Relaxed structures: amorphous Ga0.7Hf0.3O1.65 on 4H-SiC

The learned potential PET-MAD made the insulator by melting and quenching. DFT then relaxed each cell, the stacks only partly.

A periodic stack with two interfaces, and hydrogen caps where the channel is cut (C120Ga28H24Hf12O78Si120), relaxed in r2SCAN:
382
Lattice="9.2284 5.328 0 -9.2284 5.328 0 0 0 45.1352" pbc="T T T"
Si -0.049 5.286 0.037
Si 6.165 5.303 0.017
Si 1.534 7.938 0.046
Si -1.567 7.961 0.006
Si 0.001 10.596 0.008
Si 3.046 5.283 0.071
Si 4.595 7.947 0.068
C -0.014 1.751 0.545
C -6.173 7.064 0.515
C -4.649 4.408 0.616
C -1.584 4.407 0.621
C 1.504 4.41 0.65
C 4.611 4.388 0.563
C -3.095 7.059 0.612
C -0.019 7.07 0.613
C 6.136 7.074 0.648
C 1.533 9.725 0.638
C 3.068 7.063 0.671
C -1.545 9.737 0.652
Si -0.001 1.773 2.478
Si -4.622 4.439 2.513
Si -1.548 4.434 2.513
Si 1.53 4.431 2.52
Si 4.617 4.424 2.488
Si -6.156 7.096 2.461
Si -3.082 7.096 2.5
Si -0.004 7.098 2.513
Si 3.075 7.098 2.539
Si 6.152 7.098 2.525
Si -1.539 9.763 2.521
Si 1.54 9.763 2.518
C -1.538 0.888 3.142
C 1.538 0.888 3.142
C -6.152 3.552 3.142
C -3.076 3.552 3.142
C 0 3.552 3.142
C 3.076 3.552 3.142
C 6.152 3.552 3.142
C -4.614 6.216 3.142
C -1.538 6.216 3.142
C 1.538 6.216 3.142
C 4.614 6.216 3.142
C 0 8.88 3.142
Si -1.538 0.888 5.036
Si 1.538 0.888 5.036
Si -6.152 3.552 5.036
Si -3.076 3.552 5.036
Si 0 3.552 5.036
Si 3.076 3.552 5.036
Si 6.152 3.552 5.036
Si -4.614 6.216 5.036
Si -1.538 6.216 5.036
Si 1.538 6.216 5.036
Si 4.614 6.216 5.036
Si 0 8.88 5.036
C -3.076 1.776 5.666
C 0 1.776 5.666
C 3.076 1.776 5.666
C -7.69 4.44 5.666
C -4.614 4.44 5.666
C -1.538 4.44 5.666
C 1.538 4.44 5.666
C 4.614 4.44 5.666
C 7.69 4.44 5.666
C -3.076 7.104 5.666
C 0 7.104 5.666
C 3.076 7.104 5.666
Si -3.076 1.776 7.554
Si 0 1.776 7.554
Si 3.076 1.776 7.554
Si -7.69 4.44 7.554
Si -4.614 4.44 7.554
Si -1.538 4.44 7.554
Si 1.538 4.44 7.554
Si 4.614 4.44 7.554
Si 7.69 4.44 7.554
Si -3.076 7.104 7.554
Si 0 7.104 7.554
Si 3.076 7.104 7.554
C 0 0 8.178
C -4.614 2.664 8.178
C -1.538 2.664 8.178
C 1.538 2.664 8.178
C 4.614 2.664 8.178
C -6.152 5.328 8.178
C -3.076 5.328 8.178
C 0 5.328 8.178
C 3.076 5.328 8.178
C 6.152 5.328 8.178
C -1.538 7.992 8.178
C 1.538 7.992 8.178
Si 0 0 10.071
Si -4.614 2.664 10.071
Si -1.538 2.664 10.071
Si 1.538 2.664 10.071
Si 4.614 2.664 10.071
Si -6.152 5.328 10.071
Si -3.076 5.328 10.071
Si 0 5.328 10.071
Si 3.076 5.328 10.071
Si 6.152 5.328 10.071
Si -1.538 7.992 10.071
Si 1.538 7.992 10.071
C -3.076 1.776 10.702
C 0 1.776 10.702
C 3.076 1.776 10.702
C -7.69 4.44 10.702
C -4.614 4.44 10.702
C -1.538 4.44 10.702
C 1.538 4.44 10.702
C 4.614 4.44 10.702
C 7.69 4.44 10.702
C -3.076 7.104 10.702
C 0 7.104 10.702
C 3.076 7.104 10.702
H -3.076 1.776 11.772
H 0 1.776 11.772
H 3.076 1.776 11.772
H -7.69 4.44 11.772
H -4.614 4.44 11.772
H -1.538 4.44 11.772
H 1.538 4.44 11.772
H 4.614 4.44 11.772
H 7.69 4.44 11.772
H -3.076 7.104 11.772
H 0 7.104 11.772
H 3.076 7.104 11.772
H -3.076 1.776 15.632
H 0 1.776 15.632
H 3.076 1.776 15.632
H -7.69 4.44 15.632
H -4.614 4.44 15.632
H -1.538 4.44 15.632
H 1.538 4.44 15.632
H 4.614 4.44 15.632
H 7.69 4.44 15.632
H -3.076 7.104 15.632
H 0 7.104 15.632
H 3.076 7.104 15.632
C -3.076 1.776 16.702
C 0 1.776 16.702
C 3.076 1.776 16.702
C -7.69 4.44 16.702
C -4.614 4.44 16.702
C -1.538 4.44 16.702
C 1.538 4.44 16.702
C 4.614 4.44 16.702
C 7.69 4.44 16.702
C -3.076 7.104 16.702
C 0 7.104 16.702
C 3.076 7.104 16.702
Si 0 0 17.333
Si -4.614 2.664 17.333
Si -1.538 2.664 17.333
Si 1.538 2.664 17.333
Si 4.614 2.664 17.333
Si -6.152 5.328 17.333
Si -3.076 5.328 17.333
Si 0 5.328 17.333
Si 3.076 5.328 17.333
Si 6.152 5.328 17.333
Si -1.538 7.992 17.333
Si 1.538 7.992 17.333
C 0 0 19.227
C -4.614 2.664 19.227
C -1.538 2.664 19.227
C 1.538 2.664 19.227
C 4.614 2.664 19.227
C -6.152 5.328 19.227
C -3.076 5.328 19.227
C 0 5.328 19.227
C 3.076 5.328 19.227
C 6.152 5.328 19.227
C -1.538 7.992 19.227
C 1.538 7.992 19.227
Si -3.076 1.776 19.85
Si 0 1.776 19.85
Si 3.076 1.776 19.85
Si -7.69 4.44 19.85
Si -4.614 4.44 19.85
Si -1.538 4.44 19.85
Si 1.538 4.44 19.85
Si 4.614 4.44 19.85
Si 7.69 4.44 19.85
Si -3.076 7.104 19.85
Si 0 7.104 19.85
Si 3.076 7.104 19.85
C -3.076 1.776 21.738
C 0 1.776 21.738
C 3.076 1.776 21.738
C -7.69 4.44 21.738
C -4.614 4.44 21.738
C -1.538 4.44 21.738
C 1.538 4.44 21.738
C 4.614 4.44 21.738
C 7.69 4.44 21.738
C -3.076 7.104 21.738
C 0 7.104 21.738
C 3.076 7.104 21.738
Si -1.538 0.888 22.369
Si 1.538 0.888 22.369
Si -6.152 3.552 22.369
Si -3.076 3.552 22.369
Si 0 3.552 22.369
Si 3.076 3.552 22.369
Si 6.152 3.552 22.369
Si -4.614 6.216 22.369
Si -1.538 6.216 22.369
Si 1.538 6.216 22.369
Si 4.614 6.216 22.369
Si 0 8.88 22.369
C -1.538 0.888 24.262
C 1.538 0.888 24.262
C -6.152 3.552 24.262
C -3.076 3.552 24.262
C 0 3.552 24.262
C 3.076 3.552 24.262
C 6.152 3.552 24.262
C -4.614 6.216 24.262
C -1.538 6.216 24.262
C 1.538 6.216 24.262
C 4.614 6.216 24.262
C 0 8.88 24.262
Si 0 1.782 24.89
Si -7.685 4.444 24.884
Si -4.609 4.443 24.882
Si -1.534 4.444 24.887
Si 1.537 4.439 24.878
Si 4.623 4.447 24.919
Si 7.693 4.448 24.902
Si -6.141 7.107 24.893
Si -3.067 7.113 24.905
Si -0.002 7.115 24.901
Si 3.074 7.103 24.902
Si 6.152 7.103 24.904
C 1.541 4.45 26.738
C -3.069 1.802 26.806
C 0.011 1.812 26.798
C 3.116 1.8 26.789
C -7.659 4.478 26.777
C -4.585 4.464 26.752
C -1.517 4.473 26.775
C 7.714 4.492 26.792
C -3.038 7.148 26.816
C 3.076 7.116 26.807
C 0.005 7.156 26.797
C 4.647 4.479 26.851
Si 0.036 0.04 27.379
Si -4.612 2.696 27.412
Si -1.537 2.714 27.38
Si 1.567 2.694 27.378
Si 4.658 2.696 27.422
Si -6.1 5.344 27.388
Si 3.055 5.324 27.415
Si -3.046 5.359 27.377
Si 0.025 5.367 27.398
Si 1.547 8.036 27.385
Si 6.2 5.38 27.499
Si -1.51 8.07 27.478
O 1.664 2.621 29.024
O -1.608 2.747 29.044
O -4.675 2.794 29.027
O 2.857 5.184 29.029
O -3.056 5.373 29.019
O 0.043 5.421 29.002
O 0.122 0.085 29.061
O -6.053 5.307 29.055
O -4.52 8.032 29.102
O 1.522 8.13 29.065
O -1.495 8.33 29.116
O 6.358 5.413 29.166
Ga 1.295 6.152 30.104
Ga 1.55 1.053 30.201
Ga -1.566 1.223 30.231
Ga 3.01 3.576 30.159
Ga -2.589 3.941 30.242
Ga -4.487 6.289 30.236
Ga 0.041 8.977 30.172
Hf -5.921 3.466 30.477
Hf 6.137 3.78 30.766
O 2.788 6.95 30.993
O -6.097 7.108 30.987
O -4.211 4.555 31.059
O -7.573 4.658 31.111
O 0.025 7.322 31.129
O 0.042 1.817 31.17
O 4.356 4.42 31.197
O 7.938 4.858 31.205
O -3.038 7.129 31.172
O -2.818 2.27 31.306
O 1.613 4.507 31.284
O -1.234 4.619 31.412
Ga -1.427 6.424 31.86
Ga 0.168 3.485 32.026
Hf 2.957 5.652 32.587
O -5.691 3.558 32.722
O 6.526 3.853 32.928
Hf -3.753 2.847 33.043
Ga -6.803 5.001 33.024
Hf 7.975 5.198 33.34
O 4.594 6.362 33.58
O 1.669 6.609 33.644
O -1.58 6.631 33.687
O 0.723 10.119 33.685
O 0.563 3.143 33.762
O 3.243 4.1 33.848
O -2.565 4.106 33.867
O -2.148 1.495 34.022
O -6.191 6.36 34.044
Ga 2.235 2.646 34.369
Ga -2.512 8.039 34.49
Ga 4.494 5.06 34.982
O -1.184 9.28 35.042
Hf -1.614 5.194 35.25
O 5.217 3.344 35.398
Ga 1.61 6.71 35.428
Ga 0.577 9.741 35.553
Ga -2.733 2.127 35.728
O -4.301 3.132 35.67
O -2.99 6.453 35.926
O 0.098 5.859 35.951
O 3.079 5.746 36.107
O 1.934 8.557 36.1
O 0.444 0.726 36.238
O 5.877 5.768 36.188
O 2.418 2.8 36.327
O -1.379 3.261 36.332
Ga -5.556 3.813 36.793
Hf -4.644 7.315 36.821
Hf 0.302 2.422 37.153
Ga 2.677 4.554 37.438
O -5.595 5.612 37.363
Ga 5.778 4.904 37.793
O 4.325 3.788 37.908
O 1.101 4.074 38.266
O -3.589 6.835 38.608
O -0.481 1.667 38.722
O -4.954 3.623 38.671
O 7.247 4.2 38.668
O 2.683 6.141 38.853
O 5.744 6.421 38.908
O -0.531 6.831 39.131
Ga -4.656 5.413 39.214
Ga 7.55 5.934 39.492
Ga -2.09 7.667 39.527
Hf 0.796 5.56 39.673
Hf 4.095 7.209 39.749
O 0.042 4.163 41.023
O -4.821 5.783 41.022
O -2.809 8.49 41.057
O -2.169 6.048 41.185
O 0.18 9.275 41.218
O 7.404 6.062 41.281
O -3.264 3.35 41.384
O 1.806 5.924 41.403
O 3.076 8.551 41.364
O 4.555 6.329 41.462
Hf -1.626 4.422 42.094
Ga -3.534 7.02 42.056
Ga -4.768 4.279 42.244
Hf -1.478 9.575 42.223
Ga 6.117 6.971 42.374
Ga 1.529 9.439 42.42
Ga 3.041 6.899 42.507
Ga 1.386 4.487 42.567
O 1.514 2.865 43.408
O -6.22 5.003 43.397
O -3.251 5.221 43.448
O -4.518 7.805 43.382
O -1.778 2.712 43.463
O -0.155 5.164 43.517
O 6.357 5.403 43.517
O 1.661 7.893 43.528
O 4.563 7.888 43.535
O -1.632 8.015 43.522
O 0.086 10.377 43.518
O 2.888 5.337 43.573
Si 1.522 2.667 45.028
Si -4.605 7.922 45.001
Si -1.581 2.633 45.106
Si -6.188 5.261 45.073
Si -3.129 5.289 45.127

A periodic stack with two interfaces, and hydrogen caps where the channel is cut (C120Ga28H24Hf12O78Si120), relaxed in r2SCAN:
382
Lattice="9.2284 5.328 0 -9.2284 5.328 0 0 0 45.6033" pbc="T T T"
Si 0.004 0.02 0.04
Si -4.628 2.687 0.029
Si -1.563 2.674 0.038
Si 6.138 5.325 0.049
Si 1.549 8.015 0.055
C 3.073 1.793 0.544
C -0.006 1.793 0.636
C 7.694 4.449 0.626
C -7.68 4.467 0.631
C -4.611 4.453 0.637
C -1.514 4.46 0.574
C 1.544 4.452 0.616
C -3.046 7.117 0.609
C 0.012 7.112 0.617
C 3.081 7.096 0.614
C 6.131 7.11 0.633
C 4.636 4.42 0.656
Si 0.001 1.78 2.521
Si 3.075 1.779 2.483
Si -7.686 4.447 2.519
Si -4.616 4.442 2.515
Si -1.53 4.446 2.493
Si 1.537 4.441 2.504
Si 4.619 4.432 2.525
Si -3.069 7.108 2.503
Si 0 7.101 2.512
Si 3.078 7.1 2.512
Si 6.145 7.104 2.526
Si -1.539 9.766 2.52
C -1.538 0.888 3.142
C 1.538 0.888 3.142
C -6.152 3.552 3.142
C -3.076 3.552 3.142
C 0 3.552 3.142
C 3.076 3.552 3.142
C 6.152 3.552 3.142
C -4.614 6.216 3.142
C -1.538 6.216 3.142
C 1.538 6.216 3.142
C 4.614 6.216 3.142
C 0 8.88 3.142
Si -1.538 0.888 5.036
Si 1.538 0.888 5.036
Si -6.152 3.552 5.036
Si -3.076 3.552 5.036
Si 0 3.552 5.036
Si 3.076 3.552 5.036
Si 6.152 3.552 5.036
Si -4.614 6.216 5.036
Si -1.538 6.216 5.036
Si 1.538 6.216 5.036
Si 4.614 6.216 5.036
Si 0 8.88 5.036
C -3.076 1.776 5.666
C 0 1.776 5.666
C 3.076 1.776 5.666
C -7.69 4.44 5.666
C -4.614 4.44 5.666
C -1.538 4.44 5.666
C 1.538 4.44 5.666
C 4.614 4.44 5.666
C 7.69 4.44 5.666
C -3.076 7.104 5.666
C 0 7.104 5.666
C 3.076 7.104 5.666
Si -3.076 1.776 7.554
Si 0 1.776 7.554
Si 3.076 1.776 7.554
Si -7.69 4.44 7.554
Si -4.614 4.44 7.554
Si -1.538 4.44 7.554
Si 1.538 4.44 7.554
Si 4.614 4.44 7.554
Si 7.69 4.44 7.554
Si -3.076 7.104 7.554
Si 0 7.104 7.554
Si 3.076 7.104 7.554
C 0 0 8.178
C -4.614 2.664 8.178
C -1.538 2.664 8.178
C 1.538 2.664 8.178
C 4.614 2.664 8.178
C -6.152 5.328 8.178
C -3.076 5.328 8.178
C 0 5.328 8.178
C 3.076 5.328 8.178
C 6.152 5.328 8.178
C -1.538 7.992 8.178
C 1.538 7.992 8.178
Si 0 0 10.071
Si -4.614 2.664 10.071
Si -1.538 2.664 10.071
Si 1.538 2.664 10.071
Si 4.614 2.664 10.071
Si -6.152 5.328 10.071
Si -3.076 5.328 10.071
Si 0 5.328 10.071
Si 3.076 5.328 10.071
Si 6.152 5.328 10.071
Si -1.538 7.992 10.071
Si 1.538 7.992 10.071
C -3.076 1.776 10.702
C 0 1.776 10.702
C 3.076 1.776 10.702
C -7.69 4.44 10.702
C -4.614 4.44 10.702
C -1.538 4.44 10.702
C 1.538 4.44 10.702
C 4.614 4.44 10.702
C 7.69 4.44 10.702
C -3.076 7.104 10.702
C 0 7.104 10.702
C 3.076 7.104 10.702
H -3.076 1.776 11.772
H 0 1.776 11.772
H 3.076 1.776 11.772
H -7.69 4.44 11.772
H -4.614 4.44 11.772
H -1.538 4.44 11.772
H 1.538 4.44 11.772
H 4.614 4.44 11.772
H 7.69 4.44 11.772
H -3.076 7.104 11.772
H 0 7.104 11.772
H 3.076 7.104 11.772
H -3.076 1.776 15.632
H 0 1.776 15.632
H 3.076 1.776 15.632
H -7.69 4.44 15.632
H -4.614 4.44 15.632
H -1.538 4.44 15.632
H 1.538 4.44 15.632
H 4.614 4.44 15.632
H 7.69 4.44 15.632
H -3.076 7.104 15.632
H 0 7.104 15.632
H 3.076 7.104 15.632
C -3.076 1.776 16.702
C 0 1.776 16.702
C 3.076 1.776 16.702
C -7.69 4.44 16.702
C -4.614 4.44 16.702
C -1.538 4.44 16.702
C 1.538 4.44 16.702
C 4.614 4.44 16.702
C 7.69 4.44 16.702
C -3.076 7.104 16.702
C 0 7.104 16.702
C 3.076 7.104 16.702
Si 0 0 17.333
Si -4.614 2.664 17.333
Si -1.538 2.664 17.333
Si 1.538 2.664 17.333
Si 4.614 2.664 17.333
Si -6.152 5.328 17.333
Si -3.076 5.328 17.333
Si 0 5.328 17.333
Si 3.076 5.328 17.333
Si 6.152 5.328 17.333
Si -1.538 7.992 17.333
Si 1.538 7.992 17.333
C 0 0 19.227
C -4.614 2.664 19.227
C -1.538 2.664 19.227
C 1.538 2.664 19.227
C 4.614 2.664 19.227
C -6.152 5.328 19.227
C -3.076 5.328 19.227
C 0 5.328 19.227
C 3.076 5.328 19.227
C 6.152 5.328 19.227
C -1.538 7.992 19.227
C 1.538 7.992 19.227
Si -3.076 1.776 19.85
Si 0 1.776 19.85
Si 3.076 1.776 19.85
Si -7.69 4.44 19.85
Si -4.614 4.44 19.85
Si -1.538 4.44 19.85
Si 1.538 4.44 19.85
Si 4.614 4.44 19.85
Si 7.69 4.44 19.85
Si -3.076 7.104 19.85
Si 0 7.104 19.85
Si 3.076 7.104 19.85
C -3.076 1.776 21.738
C 0 1.776 21.738
C 3.076 1.776 21.738
C -7.69 4.44 21.738
C -4.614 4.44 21.738
C -1.538 4.44 21.738
C 1.538 4.44 21.738
C 4.614 4.44 21.738
C 7.69 4.44 21.738
C -3.076 7.104 21.738
C 0 7.104 21.738
C 3.076 7.104 21.738
Si -1.538 0.888 22.369
Si 1.538 0.888 22.369
Si -6.152 3.552 22.369
Si -3.076 3.552 22.369
Si 0 3.552 22.369
Si 3.076 3.552 22.369
Si 6.152 3.552 22.369
Si -4.614 6.216 22.369
Si -1.538 6.216 22.369
Si 1.538 6.216 22.369
Si 4.614 6.216 22.369
Si 0 8.88 22.369
C -1.538 0.888 24.262
C 1.538 0.888 24.262
C -6.152 3.552 24.262
C -3.076 3.552 24.262
C 0 3.552 24.262
C 3.076 3.552 24.262
C 6.152 3.552 24.262
C -4.614 6.216 24.262
C -1.538 6.216 24.262
C 1.538 6.216 24.262
C 4.614 6.216 24.262
C 0 8.88 24.262
Si -0.005 1.765 24.896
Si -4.619 4.437 24.886
Si -1.544 4.44 24.893
Si 1.541 4.439 24.879
Si 4.616 4.439 24.922
Si 7.688 4.441 24.923
Si -6.153 7.102 24.891
Si -3.081 7.104 24.891
Si 0 7.102 24.89
Si 3.077 7.105 24.902
Si 6.15 7.102 24.883
Si 1.539 9.762 24.897
C -0.016 1.746 26.796
C -4.632 4.431 26.764
C -1.56 4.433 26.807
C 1.535 4.429 26.754
C 4.609 4.437 26.841
C 7.682 4.435 26.822
C -6.166 7.095 26.792
C -3.095 7.094 26.761
C -0.004 7.092 26.781
C 3.073 7.104 26.801
C 6.138 7.104 26.753
C 1.541 9.752 26.783
Si 1.52 2.651 27.339
Si -0.005 5.313 27.35
Si -1.566 2.633 27.358
Si -4.609 2.665 27.396
Si -6.159 5.309 27.402
Si -3.124 5.329 27.408
Si 3.066 5.328 27.444
Si -4.619 7.979 27.423
Si -1.56 7.975 27.413
Si 1.524 7.989 27.399
Si 6.152 5.352 27.472
Si 0.01 10.605 27.486
O -1.547 2.635 29.047
O 1.468 2.664 29.024
O -4.47 2.756 29.046
O 0.091 5.206 29.035
O -1.596 7.849 29.012
O -6.128 5.315 29.064
O -3.29 5.383 29.05
O 2.934 5.393 29.067
O 6.147 5.575 29.066
O -4.639 7.829 29.07
O 1.458 7.952 29.077
O 0.163 10.515 29.089
Ga -0.06 3.466 29.789
Ga 1.555 6.252 29.867
Ga -2.912 7.09 29.989
Ga -3.069 1.782 30.092
Ga -4.692 4.383 30.194
Ga 1.227 9.617 30.324
Hf 2.985 1.9 30.38
O -6.288 3.652 31.107
O -3.369 3.388 31.237
O -4.724 6.178 31.243
O -7.644 6.004 31.279
O -2.082 6.059 31.41
O -3.111 8.451 31.434
O -0.32 3.533 31.544
O -0.045 8.838 31.545
O 2.561 3.31 31.617
O 1.189 6.017 31.608
O 6.537 6.115 31.687
Hf -1.981 4.321 32.441
Hf 7.458 4.333 32.395
Ga -3.502 6.982 32.524
Ga 0.109 7.202 32.638
Hf 1.334 4.192 32.9
Ga 2.999 8.789 32.909
Ga -7.846 6.059 33.101
Ga 5.82 6.751 33.31
O 8.876 5.488 33.504
O -1.491 7.845 33.543
O -0.483 5.355 33.565
O 4.184 7.512 33.608
O -3.279 5.416 33.711
O 1.579 7.827 33.699
O -2.067 2.622 33.846
O -6.286 5.159 33.751
O 0.973 2.386 33.912
O 6.085 5.006 34.029
O 2.607 4.973 34.105
O -4.379 7.675 34.097
Ga -0.666 1.663 34.647
Ga 2.742 6.672 34.639
Ga -4.928 5.992 34.826
Hf -1.899 6.476 35.084
Ga 5.314 3.802 35.221
O -2.391 8.283 36.075
O -3.561 5.782 36.208
O -0.441 6.042 36.228
O -5.995 6.533 36.255
O -0.521 1.225 36.357
O 3.054 6.947 36.35
O 4.09 4.101 36.598
Ga 2.651 2.823 36.971
O 1.131 3.71 37.134
O 5.881 6.349 37.327
Hf 4.039 6.02 37.739
Ga 7.627 6.118 37.689
Ga -4.69 6.216 37.7
Hf 0.257 5.269 37.9
Ga -2.022 8.153 37.868
O 3.142 1.974 38.606
O -1.546 9.731 38.592
O 1.889 5.977 38.739
O -1.056 6.838 38.693
O -3.547 7.493 38.728
O -3.968 4.948 38.94
O -1.118 4.356 39.179
O 3.922 7.485 39.368
O -1.13 1.282 39.461
O 4.102 4.786 39.49
Ga -2.357 5.845 39.577
Ga 4.239 2.985 39.66
Ga -4.476 3.594 40.058
Ga -1.167 2.909 40.264
Ga 7.701 4.918 40.384
Hf 2.703 6.18 40.554
O -2.915 2.993 41.008
O 0.628 5.926 41.325
O -2.619 6.106 41.348
O -4.977 7.742 41.421
O -0.405 9.109 41.538
O 6.298 4.196 41.562
O 2.594 4.392 41.638
O -5.074 4.482 41.628
O 0.009 3.045 41.693
O 2.193 7.891 41.684
O 4.491 6.233 41.842
O -1.487 0.869 42.023
Hf 4.415 4.212 42.521
Ga 0.973 4.411 42.518
Hf -4.185 6.157 42.463
Hf 0.319 7.483 42.465
Hf 5.988 7.185 42.618
Ga -6.128 3.598 42.949
Ga 7.632 4.438 42.959
Ga -0.151 1.786 43.072
O 1.256 2.766 43.92
O -6.077 5.245 43.906
O 0.198 5.526 43.881
O -4.474 7.958 43.917
O -1.318 8.124 43.924
O -0.094 0.088 43.984
O -1.664 2.553 43.997
O -4.642 2.72 43.952
O 3.232 5.087 44.014
O 6.123 5.303 43.97
O -3.149 5.386 43.985
O 1.582 8.132 44.019
Si 0.045 5.358 45.537
Si 1.509 2.699 45.569
Si -6.138 5.332 45.559
Si -3.072 5.342 45.588
Si 3.11 5.291 45.598
Si -4.579 7.989 45.57
Si -1.503 8.006 45.588
